Relaxed structures: Sr2Ag2Ge

The outermost plane of Ag on both faces of a (010) film of Sr2Ag2Ge was replaced by Zn, Cd or Au. The film has 40 atoms in its cell. They relaxed, at the in-plane lattice that an earlier step gave it.

A (010) film of Sr2Ag2Ge, about 12 Å thick (on the ordered crystal's own axes), relaxed in PBEsol:
40
Lattice="8.5421 0 0 -2.5079 9.8167 0 0 0 23.8878" pbc="T T F"
Sr 6.274 3.16 6.621
Sr 4.031 6.656 6.621
Ge 6.407 0 6.901
Ag 3.921 0.785 6.883
Ag -2.158 9.032 6.883
Sr 2.169 3.277 8.082
Sr -0.406 6.54 8.082
Ag 8.169 1.435 8.365
Ag 2.136 8.381 8.365
Ge 2.136 0 8.632
Ge 5.153 4.908 9.316
Ag -0.826 3.819 9.63
Ag 2.589 5.998 9.63
Sr 5.19 1.461 9.707
Sr 5.116 8.356 9.707
Ag 3.395 3.644 11.143
Ag 6.911 6.173 11.143
Sr 0.912 1.533 11.312
Sr 0.851 8.284 11.312
Ge 0.882 4.908 11.456
Ge 6.407 0 12.432
Sr 6.376 3.376 12.575
Sr 3.929 6.441 12.575
Ag 3.894 1.265 12.744
Ag -2.13 8.552 12.744
Sr 2.098 3.448 14.181
Sr -0.335 6.369 14.181
Ag 8.114 1.09 14.258
Ag 2.191 8.727 14.258
Ge 2.136 0 14.572
Ge 5.153 4.908 15.255
Ag -0.881 3.473 15.522
Ag 2.644 6.344 15.522
Sr 5.119 1.631 15.805
Sr 5.186 8.185 15.805
Ag 3.367 4.123 17.005
Ge 0.882 4.908 16.986
Ag 6.938 5.694 17.005
Sr 1.014 1.748 17.266
Sr 0.749 8.069 17.266

A (010) film of Sr2Ag2Ge, about 12 Å thick (on the ordered crystal's own axes), relaxed in r2SCAN:
40
Lattice="8.5421 0 0 -2.5079 9.8167 0 0 0 23.8878" pbc="T T F"
Sr 6.312 3.152 6.46
Sr 3.993 6.665 6.46
Ge 6.407 0 6.813
Ag 3.88 0.718 6.774
Ag -2.117 9.099 6.774
Sr 2.184 3.277 7.97
Sr -0.421 6.54 7.97
Ag 8.164 1.461 8.312
Ag 2.141 8.356 8.312
Ge 2.136 0 8.635
Ge 5.153 4.908 9.201
Sr 5.183 1.477 9.633
Ag -0.807 3.844 9.597
Ag 2.57 5.972 9.597
Sr 5.122 8.34 9.633
Ag 3.387 3.643 11.133
Ag 6.919 6.174 11.133
Sr 0.908 1.538 11.3
Sr 0.856 8.279 11.3
Ge 0.882 4.908 11.514
Ge 6.407 0 12.374
Sr 6.381 3.37 12.588
Sr 3.925 6.446 12.588
Ag 3.901 1.266 12.755
Ag -2.138 8.551 12.755
Ag 8.095 1.064 14.29
Sr 2.105 3.432 14.255
Sr -0.342 6.385 14.255
Ag 2.21 8.753 14.29
Ge 2.136 0 14.687
Ge 5.153 4.908 15.252
Ag -0.876 3.447 15.576
Ag 2.639 6.369 15.576
Sr 5.104 1.632 15.918
Sr 5.201 8.185 15.918
Ag 3.408 4.191 17.114
Ge 0.882 4.908 17.075
Ag 6.897 5.626 17.114
Sr 0.976 1.757 17.427
Sr 0.787 8.06 17.427

A (010) film of Sr2Ag2Ge, about 12 Å thick (on the ordered crystal's own axes), with Zn for the outermost Ag, relaxed in PBEsol:
40
Lattice="8.5421 0 0 -2.5079 9.8167 0 0 0 23.6434" pbc="T T F"
Sr 6.268 3.167 6.509
Sr 4.037 6.65 6.509
Ge 6.407 0 6.689
Zn 3.989 0.859 6.872
Zn -2.225 8.958 6.872
Sr 2.174 3.287 7.959
Sr -0.411 6.53 7.959
Ag -0.353 1.388 8.173
Ag 2.116 8.429 8.173
Ge 2.136 0 8.459
Ge 5.153 4.908 9.21
Ag -0.813 3.778 9.495
Ag 2.576 6.039 9.495
Sr 5.243 1.5 9.636
Sr 5.062 8.317 9.636
Ag 3.384 3.647 11.009
Ag 6.921 6.17 11.009
Sr 0.911 1.509 11.153
Sr 0.852 8.307 11.153
Ge 0.882 4.908 11.318
Ge 6.407 0 12.326
Sr 6.377 3.399 12.49
Sr 3.928 6.418 12.49
Ag 3.904 1.262 12.634
Ag -2.141 8.555 12.634
Sr 2.045 3.409 14.008
Sr -0.282 6.408 14.008
Ag 8.101 1.131 14.149
Ag 2.204 8.686 14.149
Ge 2.136 0 14.433
Ge 5.153 4.908 15.184
Ag 7.641 3.52 15.471
Ag 2.664 6.296 15.471
Sr 5.114 1.622 15.684
Sr 5.191 8.195 15.684
Zn 3.3 4.05 16.771
Zn 7.006 5.767 16.771
Ge 0.882 4.908 16.954
Sr 1.02 1.742 17.134
Sr 0.743 8.075 17.134

A (010) film of Sr2Ag2Ge, about 12 Å thick (on the ordered crystal's own axes), with Zn for the outermost Ag, relaxed in r2SCAN:
40
Lattice="8.5421 0 0 -2.5079 9.8167 0 0 0 23.6434" pbc="T T F"
Sr 6.294 3.155 6.359
Sr 4.011 6.661 6.359
Ge 6.407 0 6.604
Zn 3.985 0.84 6.777
Zn -2.222 8.976 6.777
Sr 2.195 3.294 7.854
Sr -0.432 6.523 7.854
Ag -0.346 1.404 8.109
Ag 2.11 8.413 8.109
Ge 2.136 0 8.411
Ge 5.153 4.908 9.119
Ag -0.799 3.791 9.457
Ag 2.562 6.026 9.457
Sr 5.236 1.517 9.571
Sr 5.069 8.3 9.571
Ag 3.381 3.652 11
Ag 6.924 6.164 11
Sr 0.911 1.517 11.132
Sr 0.852 8.3 11.132
Ge 0.882 4.908 11.368
Ge 6.407 0 12.275
Sr 6.377 3.391 12.512
Sr 3.928 6.425 12.512
Ag 3.907 1.256 12.643
Ag -2.144 8.561 12.643
Sr 2.052 3.392 14.073
Sr -0.289 6.425 14.073
Ag 8.087 1.118 14.186
Ag 2.218 8.699 14.186
Ge 2.136 0 14.524
Ge 5.153 4.908 15.232
Ag 7.635 3.505 15.534
Ag 2.671 6.312 15.534
Sr 5.093 1.614 15.789
Sr 5.212 8.203 15.789
Zn 3.303 4.068 16.867
Zn 7.002 5.749 16.867
Ge 0.882 4.908 17.04
Sr 0.994 1.753 17.285
Sr 0.769 8.064 17.285

A (010) film of Sr2Ag2Ge, about 12 Å thick (on the ordered crystal's own axes), with Cd for the outermost Ag, relaxed in PBEsol:
40
Lattice="8.5421 0 0 -2.5079 9.8167 0 0 0 23.6434" pbc="T T F"
Cd 3.811 0.892 6.544
Sr 6.323 3.179 6.475
Sr 3.983 6.637 6.475
Cd -2.048 8.925 6.544
Ge 6.407 0 6.681
Sr 2.141 3.306 8.044
Sr -0.378 6.511 8.044
Ag 8.189 1.359 8.185
Ag 2.117 8.458 8.185
Ge 2.136 0 8.621
Ge 5.153 4.908 9.18
Ag -0.841 3.757 9.492
Ag 2.604 6.06 9.492
Sr 5.201 1.474 9.585
Sr 5.104 8.343 9.585
Ag 3.389 3.641 11.026
Ag 6.916 6.176 11.026
Sr 0.904 1.521 11.196
Sr 0.859 8.296 11.196
Ge 0.882 4.908 11.31
Ge 6.407 0 12.333
Sr 6.384 3.387 12.448
Sr 3.921 6.429 12.448
Ag 3.899 1.268 12.617
Ag -2.136 8.549 12.617
Sr 2.087 3.435 14.059
Sr -0.324 6.382 14.059
Ag 8.129 1.151 14.151
Ag 2.176 8.666 14.151
Ge 2.136 0 14.464
Ge 5.153 4.908 15.022
Ag -0.901 3.55 15.459
Ag 2.664 6.267 15.459
Sr 5.147 1.603 15.6
Sr 5.158 8.214 15.6
Ge 0.882 4.908 16.963
Cd 3.477 4.016 17.1
Cd 6.828 5.8 17.1
Sr 0.966 1.729 17.169
Sr 0.798 8.088 17.169

A (010) film of Sr2Ag2Ge, about 12 Å thick (on the ordered crystal's own axes), with Cd for the outermost Ag, relaxed in r2SCAN:
40
Lattice="8.5421 0 0 -2.5079 9.8167 0 0 0 23.6434" pbc="T T F"
Sr 6.356 3.166 6.323
Sr 3.949 6.651 6.323
Cd 3.796 0.908 6.41
Cd -2.033 8.909 6.41
Ge 6.407 0 6.602
Sr 2.164 3.313 7.967
Sr -0.401 6.504 7.967
Ag -0.335 1.357 8.109
Ag 2.099 8.46 8.109
Ge 2.136 0 8.581
Ge 5.153 4.908 9.085
Ag -0.836 3.756 9.448
Ag 2.599 6.061 9.448
Sr 5.198 1.486 9.519
Sr 5.107 8.33 9.519
Ag 3.384 3.641 11.018
Ag 6.921 6.176 11.018
Sr 0.901 1.52 11.177
Sr 0.863 8.297 11.177
Ge 0.882 4.908 11.344
Ge 6.407 0 12.299
Sr 6.388 3.388 12.467
Sr 3.918 6.429 12.467
Ag 3.904 1.268 12.626
Ag -2.141 8.549 12.626
Sr 2.09 3.422 14.124
Sr -0.327 6.395 14.124
Ag 8.124 1.152 14.196
Ag 2.181 8.664 14.196
Ge 2.136 0 14.558
Ge 5.153 4.908 15.062
Ag 7.624 3.552 15.535
Ag 2.682 6.265 15.535
Sr 5.124 1.596 15.676
Sr 5.181 8.221 15.676
Ge 0.882 4.908 17.041
Cd 3.492 4 17.234
Cd 6.813 5.817 17.234
Sr 0.932 1.743 17.32
Sr 0.831 8.074 17.32

A (010) film of Sr2Ag2Ge, about 12 Å thick (on the ordered crystal's own axes), with Au for the outermost Ag, relaxed in PBEsol:
40
Lattice="8.5421 0 0 -2.5079 9.8167 0 0 0 23.6434" pbc="T T F"
Sr 6.227 3.146 6.49
Sr 4.078 6.671 6.49
Ge 6.407 0 6.743
Au 4.004 0.996 6.899
Au -2.24 8.82 6.899
Sr 2.197 3.291 7.933
Sr -0.434 6.526 7.933
Ag -0.342 1.421 8.183
Ag 2.105 8.395 8.183
Ge 2.136 0 8.416
Ge 5.153 4.908 9.246
Ag -0.821 3.802 9.491
Ag 2.585 6.015 9.491
Sr 5.24 1.491 9.614
Sr 5.065 8.326 9.614
Ag 3.395 3.646 11.021
Ag 6.91 6.171 11.021
Sr 0.905 1.517 11.155
Sr 0.858 8.3 11.155
Ge 0.882 4.908 11.309
Ge 6.407 0 12.334
Sr 6.383 3.392 12.489
Sr 3.922 6.425 12.489
Ag 3.893 1.263 12.622
Ag -2.13 8.554 12.622
Sr 2.048 3.418 14.03
Sr -0.285 6.399 14.03
Ag 8.11 1.107 14.153
Ag 2.196 8.71 14.153
Ge 2.136 0 14.397
Ge 5.153 4.908 15.227
Ag 7.63 3.487 15.46
Ag 2.676 6.33 15.46
Sr 5.091 1.618 15.71
Sr 5.214 8.199 15.71
Au 3.285 3.912 16.744
Au 7.021 5.905 16.744
Ge 0.882 4.908 16.901
Sr 1.061 1.763 17.153
Sr 0.702 8.054 17.153

A (010) film of Sr2Ag2Ge, about 12 Å thick (on the ordered crystal's own axes), with Au for the outermost Ag, relaxed in r2SCAN:
40
Lattice="8.5421 0 0 -2.5079 9.8167 0 0 0 23.6434" pbc="T T F"
Sr 6.248 3.13 6.339
Sr 4.057 6.686 6.339
Ge 6.407 0 6.64
Au 3.983 0.97 6.81
Au -2.22 8.846 6.81
Sr 2.209 3.298 7.827
Sr -0.446 6.519 7.827
Ag -0.344 1.443 8.122
Ag 2.107 8.374 8.122
Ge 2.136 0 8.411
Ge 5.153 4.908 9.153
Sr 5.23 1.503 9.544
Ag -0.803 3.82 9.458
Ag 2.566 5.997 9.458
Sr 5.075 8.314 9.544
Ag 3.392 3.648 11.011
Ag 6.913 6.169 11.011
Sr 0.903 1.524 11.142
Sr 0.86 8.292 11.142
Ge 0.882 4.908 11.364
Ge 6.407 0 12.279
Sr 6.385 3.384 12.501
Sr 3.92 6.433 12.501
Ag 3.896 1.261 12.633
Ag -2.133 8.556 12.633
Sr 2.058 3.406 14.099
Sr -0.295 6.411 14.099
Ag 8.091 1.089 14.185
Ag 2.214 8.728 14.185
Ge 2.136 0 14.491
Ge 5.153 4.908 15.232
Ag 7.632 3.466 15.522
Ag 2.673 6.351 15.522
Sr 5.079 1.611 15.816
Sr 5.226 8.206 15.816
Au 3.305 3.938 16.833
Au 7 5.879 16.833
Ge 0.882 4.908 17.003
Sr 1.04 1.778 17.304
Sr 0.723 8.039 17.304
